Relaxed surfaces of Co8Au (I4/mmm)

Miller indices refer to the conventional cell with roughly a = 7.7 Å, c = 3.6 Å. A slab's termination, or an adsorbate's site, needn't be the most stable one. Unless it was free, the lattice is the bulk crystal's, which may come from another functional.

A (301) slab (5 Au and 40 Co atoms, net moment 75.4 μB), relaxed in r2SCAN:
45
Lattice="7.6083 0 0 3.7729 6.6069 0 0 0 22.644" pbc="T T F"
Au 5.028 2.919 6.915
Co 3.808 0.659 7.239
Co 2.461 2.98 7.239
Co 1.231 0.714 7.271
Co 6.35 0.701 7.27
Co 7.594 2.964 7.286
Co 6.34 5.124 7.286
Co 8.838 5.131 7.269
Co 3.758 5.167 7.27
Co 5.129 1.432 9.233
Co 7.519 1.524 9.177
Co 3.787 3.744 9.233
Co 6.305 3.66 9.25
Co 8.803 3.712 9.222
Co 5.052 5.774 9.177
Co 7.589 5.804 9.222
Co 10.057 5.838 9.198
Au 2.521 1.464 9.345
Co 4.99 0.064 11.205
Co 2.53 4.301 11.205
Co 7.537 4.375 11.224
Au 0 0 11.322
Co 6.298 2.257 11.322
Co 5.083 4.35 11.322
Co 3.844 2.231 11.42
Co 8.851 2.306 11.439
Co 6.392 6.542 11.439
Au 8.86 5.143 13.299
Co 1.324 0.769 13.446
Co 3.793 0.803 13.422
Co 2.578 2.895 13.422
Co 5.076 2.947 13.394
Co 7.595 2.863 13.411
Co 6.253 5.175 13.411
Co 6.329 0.833 13.467
Co 3.862 5.083 13.467
Co 7.623 1.44 15.374
Co 2.543 1.476 15.375
Co 5.042 1.483 15.358
Co 3.788 3.643 15.358
Co 8.921 3.627 15.405
Co 5.031 5.905 15.374
Co 7.574 5.948 15.405
Co 10.151 5.892 15.373
Au 6.353 3.688 15.729

A (110) slab (2 Au and 16 Co atoms, net moment 30.1 μB), relaxed in r2SCAN with the first 6 atoms held:
18
Lattice="3.5718 0 0 1.7859 5.4019 0 0 0 23.1788" pbc="T T F"
Co 1.786 0 10.598
Co 3.572 1.845 10.667
Co 1.786 3.557 10.667
Au 0 0 12.512
Co 1.786 1.914 12.512
Co 3.572 3.488 12.512
Au 1.786 0 6.943
Co 3.572 1.881 7.288
Co 1.786 3.52 7.288
Co 0 0 8.956
Co 1.786 1.807 8.961
Co 3.572 3.595 8.961
Co 1.786 0 14.409
Co 3.572 1.838 14.371
Co 1.786 3.564 14.371
Co 0 0 16.019
Co 1.786 1.802 16.037
Co 3.572 3.6 16.037

A (101) slab (4 Au and 32 Co atoms, net moment 60.5 μB), relaxed in r2SCAN:
36
Lattice="5.6895 0 0 0.5606 5.6618 0 0 0 26.1371" pbc="T T F"
Co 2.481 0.393 7.32
Co 0.635 2.43 7.32
Co 4.375 3.963 7.337
Au 6.227 5.641 7.869
Co 3.967 1.922 8.306
Co 2.304 3.758 8.306
Co 1.73 1.567 9.311
Co 5.703 3.408 9.307
Co 3.953 5.339 9.307
Co 5.15 1.268 10.355
Co 3.378 3.06 10.382
Co 1.77 5 10.355
Co 2.81 0.91 11.443
Co 1.182 2.707 11.443
Au 5.135 4.652 11.511
Co 4.579 2.288 12.464
Co 2.728 4.331 12.464
Co 0.637 0.577 12.56
Co 2.25 2.038 13.578
Co 3.997 0.327 13.673
Co 0.719 3.946 13.673
Au 4.001 3.625 14.626
Co 5.766 1.705 14.694
Co 2.265 5.569 14.694
Co 3.426 1.347 15.782
Co 1.678 3.277 15.782
Co 5.759 5.217 15.755
Co 1.156 1.047 16.826
Co 5.183 2.938 16.831
Co 3.434 4.868 16.831
Co 4.609 0.692 17.831
Co 1.143 4.519 17.831
Au 2.909 2.636 18.268
Co 2.251 0.184 18.818
Co 0.405 2.222 18.818
Co 4.761 4.313 18.801

A (411) slab (7 Au and 56 Co atoms, net moment 105.5 μB), relaxed in r2SCAN with the first 21 atoms held:
63
Lattice="7.6083 0 0 1.3201 8.3293 0 0 0 25.2229" pbc="T T F"
Co 2.525 4.213 11.013
Co 5.093 4.193 11.085
Co 7.661 4.261 11.053
Co 3.783 2.138 11.494
Co 1.31 2.185 11.534
Co 6.351 2.206 11.462
Co 6.312 8.269 12.044
Au 0 0 12.096
Co 2.616 0.061 12.147
Co 2.578 6.123 12.73
Co 7.618 6.144 12.657
Co 5.145 6.191 12.698
Co 1.268 4.068 13.138
Co 3.835 4.137 13.106
Co 6.403 4.116 13.179
Co 2.477 1.87 13.689
Au 5.093 1.93 13.74
Co 7.709 1.991 13.792
Co 2.63 8.122 14.343
Co 5.103 8.074 14.302
Co 7.671 8.053 14.375
Au 1.249 2.595 7.061
Co 6.286 2.188 7.312
Co 3.854 2.443 7.384
Co 5.028 0.345 7.842
Co 7.656 0.343 7.833
Co 2.519 0.441 7.834
Co 7.67 6.649 8.348
Co 5.113 6.685 8.277
Co 2.532 6.621 8.356
Au 6.328 4.457 8.53
Co 3.707 4.411 8.797
Co 1.322 4.507 8.882
Co 2.549 2.334 9.397
Co 5.056 2.309 9.397
Co 7.62 2.293 9.391
Co 6.301 0.212 9.857
Co 1.285 0.269 9.857
Co 3.815 0.254 9.897
Co 1.237 6.321 10.418
Co 6.455 6.418 10.44
Au 3.854 6.39 10.498
Co 3.893 6.044 14.821
Co 6.385 5.991 14.817
Co 1.308 6.056 14.802
Au 2.573 3.855 15.329
Co 7.566 3.848 15.374
Co 5.177 3.938 15.43
Co 3.804 1.64 15.988
Co 1.281 1.661 15.956
Co 6.409 1.701 15.959
Co 3.857 7.917 16.466
Co 1.354 7.98 16.5
Co 6.364 7.969 16.455
Co 5.102 5.801 16.885
Co 2.636 5.872 16.949
Au 7.666 5.853 17.244
Co 1.298 3.604 17.526
Co 3.877 3.629 17.496
Co 6.363 3.618 17.472
Co 5.116 1.598 17.942
Co 2.579 1.533 17.965
Co 7.637 1.617 17.965

A (211) slab (5 Au and 40 Co atoms, net moment 75.3 μB), relaxed in r2SCAN:
45
Lattice="5.6895 0 0 -1.6818 7.4201 0 0 0 25.7821" pbc="T T F"
Co 1.151 4.142 7.345
Co 1.768 1.705 7.351
Co 0.665 6.564 7.373
Au 3.901 7.362 7.642
Co -0.491 2.507 7.959
Co -1.084 4.881 8.067
Co 3.4 0.75 8.777
Co 2.862 3.285 8.775
Co 2.331 5.653 8.81
Co 1.193 1.536 9.594
Co 0.621 4.046 9.586
Co 0.043 6.489 9.614
Co 4.017 4.874 10.364
Co 3.468 7.201 10.415
Au 4.564 2.325 10.487
Co 2.184 3.06 11.22
Co 1.7 5.604 11.186
Co 2.803 0.588 11.252
Co -0.497 6.395 12.039
Co 0.636 1.38 12.12
Co 0.139 3.905 12.11
Co 2.897 7.21 12.756
Au 3.447 4.65 12.891
Co 3.997 2.09 13.026
Co 2.25 0.5 13.662
Co 1.702 2.905 13.743
Co 1.066 5.395 13.672
Co 0.084 1.292 14.53
Co -0.495 3.696 14.596
Co -0.979 6.24 14.563
Au 2.33 6.975 15.295
Co 3.426 2.099 15.367
Co 2.877 4.426 15.418
Co 1.694 0.344 16.188
Co 1.161 2.811 16.168
Co 0.584 5.253 16.196
Co 5.176 1.13 17.005
Co 4.563 3.647 16.972
Co 4.032 6.015 17.007
Co 2.289 4.419 17.715
Co 1.696 6.793 17.823
Au 2.993 1.938 18.14
Co 1.118 0.175 18.431
Co 0.539 2.736 18.409
Co 0.053 5.158 18.437

A (100) slab (6 Au and 48 Co atoms, net moment 90.3 μB), relaxed in r2SCAN:
54
Lattice="7.1437 0 0 0 7.6394 0 0 0 25.6792" pbc="T T F"
Au 0.002 0 7.022
Co 0.002 2.597 7.358
Co 0.002 5.043 7.358
Co 1.726 3.82 8.414
Co 5.423 3.82 8.414
Co 1.773 1.254 8.501
Co 5.376 1.254 8.503
Co 1.773 6.386 8.501
Co 5.376 6.386 8.503
Co 3.573 2.487 9.505
Co 3.573 5.152 9.505
Co 3.572 0 9.62
Co 0.001 2.448 9.634
Co 0.001 5.192 9.634
Co 0.002 0 9.682
Co 1.815 1.21 10.919
Co 5.33 1.21 10.921
Co 1.815 6.429 10.919
Co 5.33 6.43 10.921
Au 1.814 3.82 10.963
Au 5.329 3.82 10.959
Co 0.003 0 12.102
Co 3.57 0 12.115
Co 0 2.477 12.288
Co 3.573 2.452 12.269
Co 0 5.163 12.288
Co 3.573 5.187 12.269
Co 1.786 1.343 13.392
Co 5.357 1.368 13.41
Co 1.786 6.296 13.392
Co 5.357 6.272 13.41
Co 1.783 3.82 13.577
Co 5.36 3.82 13.564
Au 3.6 0 14.721
Au 7.115 0 14.716
Co 3.6 2.61 14.758
Co 7.115 2.61 14.761
Co 3.6 5.03 14.758
Co 7.115 5.03 14.761
Co 1.785 1.372 16.045
Co 1.784 3.82 15.997
Co 1.785 6.267 16.045
Co 5.357 3.82 16.059
Co 5.357 1.333 16.174
Co 5.357 6.307 16.174
Co 0.013 2.566 17.178
Co 3.554 2.566 17.176
Co 0.013 5.074 17.178
Co 3.554 5.074 17.176
Co 0.06 0 17.265
Co 3.507 0 17.265
Co 1.784 1.223 18.322
Co 1.784 6.417 18.322
Au 1.784 3.82 18.657

A (411) slab (7 Au and 56 Co atoms, net moment 105.8 μB), relaxed in r2SCAN:
63
Lattice="7.6083 0 0 1.3201 8.3293 0 0 0 25.3568" pbc="T T F"
Co 5.061 4.672 7.316
Co 7.667 4.765 7.313
Co 2.617 4.634 7.357
Au 1.264 2.443 7.524
Co 3.835 2.454 7.91
Co 6.303 2.561 7.86
Co 2.547 0.351 8.413
Co 5.079 0.43 8.374
Co 7.55 0.398 8.391
Co 2.518 6.602 8.709
Co 5.16 6.698 8.69
Co 7.661 6.69 8.795
Co 3.756 4.353 9.365
Co 1.37 4.5 9.407
Au 6.361 4.525 9.491
Co 2.541 2.312 9.965
Co 5.051 2.286 9.972
Co 7.626 2.27 9.977
Co 6.292 0.226 10.435
Co 1.246 0.269 10.384
Co 3.839 0.251 10.458
Co 1.212 6.328 10.951
Au 3.836 6.388 10.986
Co 6.445 6.511 11.116
Co 2.518 4.205 11.579
Co 5.088 4.193 11.699
Co 7.664 4.26 11.669
Co 3.773 2.126 12.083
Co 1.303 2.178 12.118
Co 6.357 2.21 12.063
Co 6.316 8.302 12.644
Au 0 0 12.678
Co 2.613 0.027 12.712
Co 7.626 6.152 13.239
Co 2.572 6.119 13.294
Co 5.156 6.203 13.274
Co 1.264 4.069 13.688
Co 3.841 4.136 13.657
Co 6.41 4.124 13.778
Co 2.483 1.818 14.241
Au 5.092 1.942 14.37
Co 7.717 2.001 14.406
Co 2.636 8.103 14.922
Co 5.09 8.078 14.899
Co 7.682 8.061 14.973
Co 3.877 6.044 15.385
Co 6.387 6.018 15.391
Co 1.302 6.06 15.38
Au 2.567 3.804 15.866
Co 7.559 3.829 15.949
Co 5.173 3.976 15.991
Co 1.267 1.639 16.562
Co 6.41 1.728 16.647
Co 3.768 1.631 16.667
Co 6.381 7.978 16.944
Co 1.379 7.932 16.965
Co 3.85 7.899 16.983
Co 5.093 5.876 17.447
Co 2.625 5.768 17.496
Au 7.665 5.886 17.833
Co 1.261 3.564 18.044
Co 3.868 3.658 18.04
Co 6.311 3.696 18
